Relaxed surfaces of BaSr2La9Cu6N12 (Amm2)

Miller indices refer to the conventional cell with roughly a = 16.2 Å, b = 5.4 Å, c = 12.2 Å. A slab's termination, or an adsorbate's site, needn't be the most stable one. Unless it was free, the lattice is the bulk crystal's, which may come from another functional.

A (100) slab with BaCuLaN2 beyond the crystal's formula (Ba2Cu7La10N14Sr2), relaxed in r2SCAN:
35
Lattice="5.3999 0 0 2.7 6.1007 0 0 0 31.9862" pbc="T T F"
Ba 2.7 1.873 7.648
La 5.4 4.259 8.05
Cu 5.4 0.119 8.061
N 5.4 2.012 8.117
N 2.7 4.393 8.115
N 5.4 4.224 10.475
Cu 2.7 0.008 10.609
La 5.4 1.804 10.625
N 2.7 1.87 10.708
La 2.7 4.245 10.651
La 2.7 1.805 13.328
N 5.4 1.759 13.335
N 2.7 4.138 13.323
Sr 5.4 4.273 13.306
Cu 2.7 6.012 13.321
La 5.4 1.847 15.993
N 2.7 1.886 15.993
N 5.4 4.224 15.993
La 2.7 4.278 15.993
Cu 5.4 6.091 15.993
La 2.7 1.805 18.658
N 5.4 1.759 18.652
N 2.7 4.138 18.663
Sr 5.4 4.273 18.68
Cu 2.7 6.012 18.665
N 2.7 1.87 21.279
La 2.7 4.245 21.336
Cu 2.7 0.008 21.377
La 5.4 1.804 21.362
N 5.4 4.224 21.511
Cu 5.4 0.119 23.925
N 5.4 2.012 23.869
La 5.4 4.259 23.936
N 2.7 4.393 23.871
Ba 2.7 1.873 24.338

A (100) slab with Ba2La2N4 beyond the crystal's formula (Ba6Cu24La38N52Sr8), relaxed in r2SCAN:
128
Lattice="6.6715 0 0 2.3007 9.8759 0 0 0 48.1724" pbc="T T F"
Ba 7.382 3.266 7.576
Ba 5.119 8.175 7.682
Cu 0.103 0.064 8.029
Cu 4.661 5 8.037
N 1.819 0.837 8.1
N 3 4.272 8.101
N 6.391 5.756 8.113
La 1.757 6.693 8.074
N 7.419 9.197 8.142
La 3.917 1.725 8.156
N 3.682 1.616 10.462
N 1.698 6.657 10.488
La 1.547 0.815 10.597
La 6.237 5.592 10.614
Cu 3.414 7.414 10.617
La 2.908 4.174 10.68
N 5.106 8.149 10.707
La 7.209 9.152 10.666
N 0.833 3.35 10.802
Sr 3.896 1.717 13.272
La 7.267 3.219 13.279
N 6.121 5.649 13.346
Sr 1.735 6.679 13.301
La 5.039 8.131 13.311
N 7.173 9.089 13.325
Cu 8.885 9.836 13.345
N 1.594 0.711 13.37
N 2.734 4.154 13.358
Cu 4.438 4.914 13.363
La 1.689 0.754 15.979
N 3.864 1.71 15.976
Cu 5.574 2.467 15.974
N 7.308 3.234 15.982
La 2.826 4.196 15.993
La 6.191 5.684 15.99
N 1.679 6.654 15.989
Cu 3.388 7.404 15.981
N 5.121 8.166 15.977
La 7.298 9.141 15.993
N 1.607 0.709 18.697
Sr 3.905 1.729 18.68
La 7.236 3.199 18.662
N 2.698 4.146 18.683
Cu 4.407 4.901 18.688
N 6.094 5.647 18.693
Sr 1.72 6.666 18.683
La 5.049 8.141 18.66
N 7.182 9.086 18.677
Cu 8.891 9.841 18.685
N 7.28 3.219 21.203
N 5.095 8.156 21.201
La 1.665 0.736 21.343
Cu 5.553 2.457 21.314
La 6.151 5.674 21.342
Cu 3.368 7.395 21.313
N 3.839 1.7 21.437
La 2.788 4.186 21.361
N 1.653 6.639 21.438
La 7.275 9.125 21.36
Cu 0.059 0.025 24.086
N 1.785 0.788 24.086
La 3.879 1.716 24.086
Ba 7.111 3.146 24.086
N 2.871 4.225 24.086
Cu 4.545 4.964 24.086
N 6.272 5.726 24.086
La 1.694 6.655 24.086
Ba 4.926 8.083 24.086
N 7.356 9.163 24.086
N 3.839 1.7 26.735
N 1.653 6.639 26.734
La 1.665 0.736 26.829
La 2.788 4.186 26.811
La 6.151 5.674 26.83
La 7.275 9.125 26.812
Cu 5.553 2.457 26.859
Cu 3.368 7.395 26.859
N 7.28 3.219 26.97
N 5.095 8.156 26.972
N 1.607 0.709 29.475
Sr 3.905 1.729 29.493
La 7.236 3.199 29.511
N 2.698 4.146 29.489
Cu 4.407 4.901 29.485
N 6.094 5.647 29.48
Sr 1.72 6.666 29.489
La 5.049 8.141 29.512
N 7.182 9.086 29.496
Cu 8.891 9.841 29.487
La 1.689 0.754 32.193
N 3.864 1.71 32.197
Cu 5.574 2.467 32.198
N 7.308 3.234 32.19
La 2.826 4.196 32.179
La 6.191 5.684 32.182
N 1.679 6.654 32.183
Cu 3.388 7.404 32.191
N 5.121 8.166 32.195
La 7.298 9.141 32.179
N 1.594 0.711 34.803
N 2.734 4.154 34.815
Cu 4.438 4.914 34.809
N 6.121 5.649 34.827
N 7.173 9.089 34.848
Cu 8.885 9.836 34.828
Sr 3.896 1.717 34.9
La 7.267 3.219 34.893
Sr 1.735 6.679 34.872
La 5.039 8.131 34.862
N 0.833 3.35 37.37
La 2.908 4.174 37.493
N 5.106 8.149 37.465
La 7.209 9.152 37.506
La 1.547 0.815 37.576
La 6.237 5.592 37.559
Cu 3.414 7.414 37.555
N 3.682 1.616 37.711
N 1.698 6.657 37.684
La 3.917 1.725 40.017
N 7.419 9.197 40.03
Cu 0.103 0.064 40.143
N 1.819 0.837 40.073
N 3 4.272 40.071
Cu 4.661 5 40.135
N 6.391 5.756 40.059
La 1.757 6.693 40.098
Ba 5.119 8.175 40.49
Ba 7.382 3.266 40.596

A (100) slab with BaCu5La7N10Sr2 beyond the crystal's formula (Ba2Cu11La16N22Sr4), relaxed in r2SCAN:
55
Lattice="5.3999 0 0 2.7 6.1007 0 0 0 42.8357" pbc="T T F"
La 2.7 1.914 7.935
Sr 5.4 4.221 7.928
Cu 2.7 6.031 8.019
N 5.4 1.771 8.103
N 2.7 4.161 8.068
N 2.7 1.878 10.35
Cu 5.4 6.093 10.509
La 5.4 1.84 10.585
N 5.4 4.227 10.636
La 2.7 4.286 10.612
Ba 2.7 1.701 13.305
La 5.4 4.273 13.34
N 2.7 4.358 13.338
Cu 5.4 0.091 13.35
N 5.4 1.981 13.373
N 5.4 4.223 15.967
La 5.4 1.844 16.064
La 2.7 4.266 16.053
Cu 5.4 6.098 16.084
N 2.7 1.883 16.194
La 2.7 1.832 18.748
N 5.4 1.778 18.736
N 2.7 4.166 18.733
Sr 5.4 4.291 18.728
Cu 2.7 6.034 18.732
Cu 2.7 0.011 21.418
N 2.7 1.907 21.418
La 5.4 1.87 21.418
N 5.4 4.243 21.418
La 2.7 4.298 21.418
La 2.7 1.832 24.088
N 5.4 1.778 24.099
N 2.7 4.166 24.103
Sr 5.4 4.291 24.107
Cu 2.7 6.034 24.103
N 2.7 1.883 26.641
La 5.4 1.844 26.772
La 2.7 4.266 26.782
Cu 5.4 6.098 26.752
N 5.4 4.223 26.869
Cu 5.4 0.091 29.485
Ba 2.7 1.701 29.531
N 5.4 1.981 29.463
La 5.4 4.273 29.495
N 2.7 4.358 29.498
N 5.4 4.227 32.2
La 2.7 4.286 32.224
La 5.4 1.84 32.251
Cu 5.4 6.093 32.327
N 2.7 1.878 32.485
N 5.4 1.771 34.732
N 2.7 4.161 34.767
Cu 2.7 6.031 34.816
La 2.7 1.914 34.9
Sr 5.4 4.221 34.907

A (100) slab with Cu3La4N6Sr2 beyond the crystal's formula (BaCu9La13N18Sr4), relaxed in r2SCAN:
45
Lattice="5.3999 0 0 2.7 6.1007 0 0 0 37.3682" pbc="T T F"
Sr 5.4 4.223 7.91
La 2.7 1.915 7.975
N 2.7 4.15 8.046
Cu 2.7 6.027 8.006
N 5.4 1.762 8.113
Cu 2.7 0.02 10.547
N 2.7 1.914 10.464
La 5.4 1.875 10.605
La 2.7 4.327 10.603
N 5.4 4.259 10.559
La 2.7 1.83 13.268
N 5.4 1.779 13.319
N 2.7 4.16 13.277
Sr 5.4 4.298 13.286
Cu 2.7 6.033 13.297
N 2.7 1.877 15.785
La 5.4 1.837 15.944
Cu 5.4 6.091 15.905
N 5.4 4.218 16.038
La 2.7 4.264 15.962
Cu 5.4 0.082 18.684
Ba 2.7 1.694 18.684
N 5.4 1.97 18.684
La 5.4 4.261 18.684
N 2.7 4.352 18.684
N 5.4 4.218 21.33
La 5.4 1.837 21.424
La 2.7 4.264 21.406
Cu 5.4 6.091 21.463
N 2.7 1.877 21.583
N 5.4 1.779 24.049
La 2.7 1.83 24.1
N 2.7 4.16 24.091
Sr 5.4 4.298 24.082
Cu 2.7 6.033 24.071
Cu 2.7 0.02 26.821
La 5.4 1.875 26.763
La 2.7 4.327 26.765
N 5.4 4.259 26.809
N 2.7 1.914 26.904
N 5.4 1.762 29.255
N 2.7 4.15 29.322
La 2.7 1.915 29.394
Cu 2.7 6.027 29.363
Sr 5.4 4.223 29.458
